Relaxed surfaces of Mo2N (I41/amd)

Miller indices refer to the conventional cell with roughly a = 4.2 Å, c = 8.0 Å. A slab's termination, or an adsorbate's site, needn't be the most stable one. Unless it was free, the lattice is the bulk crystal's, which may come from another functional.

A (001) slab with F added as an adsorbate (FMo24N12), relaxed in r2SCAN with the first 18 atoms held:
37
Lattice="4.2556 4.2556 0 -4.2556 4.2556 0 0 0 24.6984" pbc="T T F"
N 0 3.192 5.877
N 0 7.447 5.877
Mo -2.128 3.192 6.152
Mo 2.128 3.192 6.152
Mo 0 1.064 6.252
Mo 0 5.32 6.252
Mo -2.128 5.32 7.927
Mo 2.128 5.32 7.927
Mo 0 3.192 8.037
Mo 0 7.447 8.037
N -2.128 3.192 8.146
N 2.128 3.192 8.146
Mo 0 1.064 10.001
Mo 0 5.32 10.001
N -2.128 5.32 10.109
N 2.128 5.32 10.109
Mo -2.128 3.192 10.217
Mo 2.128 3.192 10.217
Mo 0 3.192 11.885
Mo 0.003 7.446 11.877
N -0.008 1.064 12.117
N -0.008 5.32 12.116
Mo -2.138 5.318 12.159
Mo 2.121 5.322 12.159
N -0.007 3.191 13.958
N -0.007 7.447 13.968
Mo -2.12 3.193 14.103
Mo 2.111 3.193 14.103
Mo -0.013 1.089 14.267
Mo -0.014 5.296 14.265
Mo -2.136 5.324 15.885
Mo 2.118 5.319 15.884
Mo -0.011 7.447 15.97
Mo -0.019 3.19 16.111
N -2.163 3.195 16.231
N 2.132 3.194 16.228
F -0.014 3.183 18.019
